Relaxed point defects in Bi2Mo3O12 (P21/c)

Each is one defect in a periodic cell, named by the atoms that it adds and removes. Nearby atoms may have rearranged, and its site needn't be the most stable one. Unless it was free, the lattice is the bulk crystal's, which may come from another functional.

One interstitial N atom (Bi16Mo24NO96, atomic moments summing to 0.7 μB), loosely relaxed in r2SCAN:
137
Lattice="4.9315 0 -10.8857 7.7091 -11.4632 -0.0321 -7.7091 -11.4632 0.0321" pbc="T T T"
O 2.53 -17.93 -10.614
O 2.562 -6.417 -10.616
O 10.552 -9.19 -10.286
O 9.405 -14.871 -10.168
O 5.668 -12.005 -10.05
O 2.8 -9.116 -10.105
O 5.529 -20.493 -9.984
Bi 3.84 -15.663 -9.961
O 9.974 -11.833 -9.957
Mo 4.202 -10.129 -9.989
O 5.53 -9.01 -10.042
Bi 3.865 -4.333 -9.956
Mo 4.239 -21.642 -9.939
O 1.69 -14.782 -9.922
O -2.314 -11.995 -9.912
Mo 7.684 -15.48 -9.756
O 1.94 -11.83 -9.728
Mo -0.042 -15.451 -9.609
O 5.91 -14.938 -9.275
O 5.342 -17.834 -9.18
O 5.309 -6.386 -9.234
O 5.894 -3.529 -9.128
O 3.633 -13.805 -8.664
O 7.894 -13.596 -8.737
Mo 9.673 -12.995 -8.75
O 3.582 -2.46 -8.667
O 0.327 -16.712 -8.483
O 8.035 -16.639 -8.547
Mo 1.921 -12.999 -8.514
O 0.181 -13.661 -8.343
O 4.216 -10.866 -8.301
O 4.179 -22.196 -8.198
Bi 1.704 -18.656 -8.222
Bi 1.693 -7.288 -8.243
Bi 5.723 -12.977 -8.089
O 3.174 -5.185 -8.061
O 3.201 -16.572 -8.003
Bi -2.057 -13.006 -8
O 7.106 -10.891 -7.892
O -0.662 -10.889 -7.758
O 7.223 -7.877 -7.776
Mo 5.47 -18.675 -7.652
O -0.493 -7.88 -7.665
Mo 5.46 -7.255 -7.708
O 3.803 -19.527 -7.567
O 3.797 -8.124 -7.638
O 9.752 -12.139 -7.24
O 9.204 -9.181 -7.062
O 2.12 -12.099 -7.005
O 1.484 -9.228 -7.023
Mo 7.443 -9.74 -6.671
O 5.327 -17.48 -6.46
Mo -0.288 -9.743 -6.545
O 5.315 -6.072 -6.508
Mo 3.229 -4.435 -6.353
Mo 3.246 -15.854 -6.295
O 1.917 -14.737 -6.274
Bi 3.557 -9.997 -6.315
O 5.734 -9.084 -6.275
O 1.74 -6.311 -6.288
O 1.887 -3.349 -6.323
Bi 3.565 -21.358 -6.244
O 1.746 -17.711 -6.248
O 4.627 -14.813 -6.171
O 4.61 -3.394 -6.248
O -1.989 -9.066 -6.135
O 4.869 -12.129 -5.695
O -2.827 -12.126 -5.63
O 7.778 -10.764 -5.265
O 0.063 -10.785 -5.156
O 0.327 -19.533 -4.676
O 6.921 -13.83 -4.722
O 0.332 -8.12 -4.691
O 3.202 -5.218 -4.674
O 3.049 -19.554 -4.615
Mo 1.69 -18.47 -4.552
O 3.171 -16.608 -4.601
O -0.783 -13.841 -4.631
O 3.05 -8.164 -4.635
Mo 1.707 -7.069 -4.591
Bi 1.342 -1.493 -4.602
Bi 1.366 -12.916 -4.547
O -0.319 -16.867 -4.406
O -0.4 -5.448 -4.422
Mo 5.21 -13.167 -4.305
Mo -2.5 -13.174 -4.248
O -4.248 -13.756 -3.893
O 3.447 -13.69 -3.837
O 2.855 -10.792 -3.751
O -4.748 -10.735 -3.619
O 1.147 -3.39 -3.383
Mo -0.528 -4.225 -3.256
Mo -0.514 -15.675 -3.213
O -2.281 -15.068 -3.159
O 5.426 -15.035 -3.211
O 1.144 -14.795 -3.241
O 5.584 -12.017 -3.091
O -2.163 -12.045 -3.001
Bi 7.012 -9.949 -2.914
O 1.758 -6.351 -2.883
O 1.761 -17.758 -2.838
O 8.391 -11.947 -2.802
Bi -0.764 -9.971 -2.762
Bi 3.236 -4.263 -2.711
Bi 3.232 -15.649 -2.633
O 0.698 -12.052 -2.563
O 4.618 -6.322 -2.372
O 4.773 -9.357 -2.279
O -3.079 -6.29 -2.349
O 1.349 -20.451 -2.239
Mo 3.013 -9.956 -2.212
O 1.319 -9.095 -2.162
Mo -4.734 -9.894 -2.103
O -2.936 -9.338 -2.099
O -0.39 -16.52 -1.682
O -0.382 -5.039 -1.715
O -0.963 -19.439 -1.617
O -0.961 -7.973 -1.585
O -5.348 -13.627 -1.396
Mo 4.992 -7.486 -1.168
Mo -2.732 -7.44 -1.132
O 2.844 -11.155 -1.027
O -0.444 -2.344 -0.99
Bi 1.067 -18.613 -0.888
Mo 0.765 -12.773 -0.858
O -5.109 -11.058 -0.899
O 7.22 -10.891 -0.918
Bi 1.113 -7.235 -0.908
Mo 0.681 -1.078 -0.937
O -0.579 -13.87 -0.788
O 2.142 -13.823 -0.759
O -0.712 -10.913 -0.787
O 3.253 -8.148 -0.811
O -4.471 -8.059 -0.742
O 2.364 -16.498 -0.267
O 2.401 -4.876 -0.238
N -5.518 -13.597 -0.093

One interstitial N atom (Bi16Mo24NO96, charge +2, atomic moments summing to 0.7 μB), loosely relaxed in r2SCAN:
137
Lattice="4.9315 0 -10.8857 7.7091 -11.4632 -0.0321 -7.7091 -11.4632 0.0321" pbc="T T T"
O 2.574 -17.913 -10.638
O 0.286 -10.533 -10.626
O 2.513 -6.393 -10.636
O 5.494 -20.597 -10.112
O 9.402 -14.855 -10.128
O -2.188 -12.078 -10.058
O 5.617 -12.035 -10.074
O 10.492 -9.159 -10.144
O 2.787 -9.115 -10.142
O 5.503 -9.042 -10.068
Mo 4.135 -21.693 -10.039
O 1.729 -14.857 -10.032
Mo 4.169 -10.154 -10.019
Bi 3.85 -4.306 -9.991
Bi 3.867 -15.746 -9.931
O 2.245 -11.874 -9.871
O 9.933 -11.825 -9.93
Mo -0.001 -15.507 -9.668
Mo 7.688 -15.506 -9.712
O 5.933 -14.954 -9.256
O 5.936 -3.504 -9.3
O 5.333 -6.397 -9.223
O 5.356 -17.913 -9.135
O 0.192 -13.606 -8.659
O 7.909 -13.591 -8.689
Mo 1.983 -13.031 -8.654
Mo 9.68 -13.005 -8.729
O 3.613 -2.441 -8.693
O 3.644 -13.907 -8.642
O 0.332 -16.679 -8.464
O 8.046 -16.651 -8.492
Bi 1.746 -18.765 -8.271
O -3.467 -10.894 -8.264
O 4.235 -10.849 -8.298
Bi 1.723 -7.252 -8.213
Bi -2.004 -13.027 -8.086
Bi 5.724 -12.972 -8.114
O 3.191 -16.625 -8.006
O 3.186 -5.166 -8.022
O 7.095 -10.938 -7.905
O -0.621 -10.917 -7.817
O 7.241 -7.906 -7.773
Mo 5.483 -7.259 -7.7
O 3.803 -19.634 -7.638
Mo 5.459 -18.748 -7.591
O 3.802 -8.106 -7.615
O -0.476 -7.89 -7.638
O 9.801 -12.14 -7.207
O 2.067 -12.157 -7.144
O 9.202 -9.237 -7.101
O 1.495 -9.234 -7.045
Mo 7.434 -9.781 -6.692
Mo -0.267 -9.766 -6.605
O 5.381 -6.08 -6.492
Bi 3.561 -21.54 -6.424
O 5.229 -17.576 -6.388
Mo 3.191 -15.93 -6.275
O 1.873 -14.815 -6.312
Bi 3.575 -9.98 -6.346
O 5.736 -9.109 -6.282
O 1.765 -6.303 -6.252
Mo 3.205 -4.424 -6.323
O 1.863 -3.322 -6.285
O 1.882 -17.882 -6.235
O -1.999 -9.124 -6.218
O 4.591 -3.39 -6.215
O 4.568 -14.908 -6.072
O 4.826 -12.192 -5.724
O -2.873 -12.149 -5.724
O 7.779 -10.773 -5.269
O 0.079 -10.79 -5.192
O 0.235 -19.52 -4.658
O 6.896 -13.859 -4.708
O -0.785 -13.814 -4.689
O 0.35 -8.101 -4.654
Bi 1.368 -12.863 -4.576
O 3.069 -8.163 -4.595
Mo 1.734 -7.061 -4.552
O 3.175 -5.18 -4.625
Bi 1.325 -1.544 -4.598
Mo 1.331 -18.221 -4.503
O -0.123 -16.861 -4.542
O 2.96 -16.608 -4.519
O -0.414 -5.414 -4.383
Mo -2.528 -13.164 -4.315
Mo 5.19 -13.195 -4.323
O 2.874 -19.598 -4.227
O -4.274 -13.71 -3.842
O 3.421 -13.696 -3.811
O 2.851 -10.811 -3.772
O -4.808 -10.787 -3.736
Mo -0.525 -15.609 -3.309
O -2.289 -15.069 -3.287
O 1.121 -3.37 -3.274
O 5.4 -15.04 -3.168
O 1.083 -14.732 -3.227
Mo -0.554 -4.243 -3.177
O -2.161 -12.011 -3.109
O 5.566 -12.01 -3.135
Bi 6.915 -10.005 -2.859
O 1.59 -17.838 -2.756
Bi -0.674 -9.963 -2.827
Mo -4.701 -9.324 -2.844
O 1.779 -6.325 -2.846
O 8.396 -12.059 -2.67
Bi 3.196 -4.223 -2.663
Bi 3.247 -15.591 -2.596
O 0.685 -12.031 -2.615
O -2.93 -9.242 -2.401
O 4.636 -6.27 -2.403
O -2.999 -6.201 -2.397
O 4.776 -9.315 -2.319
Mo 3.019 -9.953 -2.248
O 1.35 -9.08 -2.172
O 1.313 -20.627 -2.101
O -0.468 -16.455 -1.825
O -0.39 -5.116 -1.67
O -0.957 -19.459 -1.592
O -0.955 -7.97 -1.59
Mo -2.681 -7.371 -1.189
Mo 4.988 -7.44 -1.203
O 2.88 -11.134 -1.05
O -4.448 -8.015 -0.97
Mo 0.711 -12.776 -0.893
O 6.957 -10.962 -0.899
Bi 1.132 -7.22 -0.868
O -0.614 -2.522 -0.935
Mo 0.65 -1.337 -0.939
O -0.613 -13.885 -0.843
O 2.104 -13.804 -0.803
O -5.584 -13.697 -0.789
O -0.7 -10.903 -0.842
N -4.995 -10.821 -0.807
O 3.287 -8.111 -0.807
Bi 1.072 -18.774 -0.735
O 2.445 -5.013 -0.252
O 2.367 -16.522 -0.213

One interstitial N atom (Bi16Mo24NO96, charge +4, atomic moments summing to 0.9 μB), loosely relaxed in r2SCAN:
137
Lattice="4.9315 0 -10.8857 7.7091 -11.4632 -0.0321 -7.7091 -11.4632 0.0321" pbc="T T T"
N 0.777 -12.135 -10.813
O 2.57 -17.842 -10.718
O 2.491 -6.357 -10.539
O 5.129 -0.682 -10.443
O 5.337 -20.646 -10.271
Mo 3.934 -21.62 -10.07
Bi 3.802 -15.669 -10.054
O 9.285 -14.843 -10.094
O 5.567 -8.927 -10.068
Bi 3.751 -4.331 -10.103
O 5.688 -11.927 -10.044
O 9.852 -11.833 -9.951
Mo 4.245 -10.054 -9.98
O 2.807 -9.074 -10.049
O 10.343 -9.026 -10.043
O 1.577 -12.1 -9.893
Mo 7.595 -15.515 -9.675
O 1.627 -14.998 -9.732
Mo -0.147 -15.578 -9.623
O 5.251 -6.277 -9.508
O 5.827 -3.412 -9.477
O 5.841 -14.967 -9.22
O 5.428 -18.05 -9.133
O 3.548 -13.77 -8.749
Mo 9.577 -13.014 -8.738
O 3.499 -2.469 -8.698
O 7.805 -13.599 -8.633
O -0.02 -16.882 -8.505
O 7.994 -16.69 -8.482
O 4.155 -22.308 -8.359
Bi 1.735 -18.734 -8.254
O 0.048 -13.823 -8.332
O 4.195 -10.814 -8.311
Bi 1.684 -7.224 -8.168
O 3.252 -16.686 -8.141
Bi -2.196 -13.009 -8.13
Bi 5.647 -12.913 -8.096
Mo 1.861 -13.639 -7.963
O 3.202 -5.18 -8.008
O -0.575 -10.901 -7.854
Mo 5.481 -6.997 -7.881
O 3.793 -19.627 -7.652
O 6.982 -10.924 -7.657
O 6.987 -7.964 -7.656
Mo 5.47 -18.796 -7.577
O -0.456 -7.887 -7.578
O 4 -8.019 -7.507
O 9.731 -12.166 -7.221
O 1.987 -12.165 -7.085
O 9.166 -9.153 -7.096
O 1.529 -9.233 -6.966
O 5.44 -5.769 -6.704
O 2.037 -14.803 -6.623
Mo -0.238 -9.806 -6.592
Mo 7.483 -9.784 -6.48
Bi 3.551 -21.483 -6.386
O 5.119 -17.533 -6.405
Mo 3.573 -16.167 -6.367
Mo 3.468 -4.291 -6.418
O 4.821 -3.158 -6.446
O 1.917 -17.794 -6.289
O -2.026 -9.146 -6.291
O 2.028 -3.289 -6.268
Bi 3.658 -9.887 -6.215
O 1.624 -6.337 -6.172
O 4.659 -14.866 -6.026
O -2.761 -12.085 -5.745
O 4.971 -12.188 -5.568
O 5.904 -9.34 -5.58
O 0.039 -10.849 -5.185
O 8.163 -10.757 -5.176
O 3.521 -5.104 -4.828
O 6.967 -14.025 -4.727
O -0.691 -13.753 -4.661
O 2.944 -8.246 -4.652
Bi 1.413 -1.705 -4.672
O 3.014 -19.647 -4.569
O 0.325 -19.455 -4.558
O 0.16 -8.245 -4.631
Mo 1.546 -7.182 -4.589
Mo 1.787 -18.431 -4.526
O 3.009 -16.622 -4.541
O -0.159 -16.793 -4.436
Bi 1.43 -12.827 -4.426
O -0.393 -5.576 -4.398
Mo 5.288 -13.314 -4.275
Mo -2.416 -13.134 -4.343
O -4.188 -13.736 -3.974
O 2.88 -10.819 -3.879
O 3.54 -13.707 -3.752
O 5.444 -15.226 -3.27
O -4.782 -11.03 -3.337
Bi 6.84 -9.512 -3.256
O 1.181 -3.492 -3.344
Mo -0.453 -15.631 -3.231
O -2.217 -15.006 -3.245
O 1.166 -14.7 -3.152
Mo -0.503 -4.355 -3.231
O -2.143 -11.998 -3.088
O 1.802 -6.313 -3.001
O 5.866 -12.279 -2.947
O 1.833 -17.838 -2.761
Bi -0.702 -9.937 -2.798
Bi 3.326 -4.266 -2.814
Bi 3.226 -15.69 -2.61
O 4.725 -9.095 -2.616
O 0.73 -11.944 -2.546
O 4.656 -6.172 -2.5
Mo 3.033 -9.852 -2.395
O -3.073 -9.195 -2.369
O 0.816 -0.9 -2.368
O -3.108 -6.289 -2.268
O 1.334 -9.055 -2.237
O 1.425 -20.616 -2.133
Mo -4.67 -9.937 -2.062
O -0.956 -19.359 -1.719
O -0.368 -16.496 -1.713
O -0.343 -5.184 -1.673
O -1.017 -8.007 -1.505
Mo 4.973 -7.341 -1.285
Mo 7.244 -12.466 -1.246
O 3.08 -10.985 -1.16
O 6.451 -10.72 -1.058
O -1.024 -2.642 -1.075
Mo -2.753 -7.411 -1.037
O 3.31 -8.027 -0.913
Bi 1.062 -7.153 -0.919
Bi 1.111 -18.625 -0.836
O -0.653 -13.807 -0.78
Mo 0.697 -12.725 -0.828
O -0.769 -10.875 -0.766
O 2.07 -13.748 -0.702
O -4.441 -8.088 -0.602
O -4.718 -13.118 -0.411
O -4.493 -10.917 -0.403
O 2.444 -4.873 -0.343
O 2.284 -16.514 -0.197
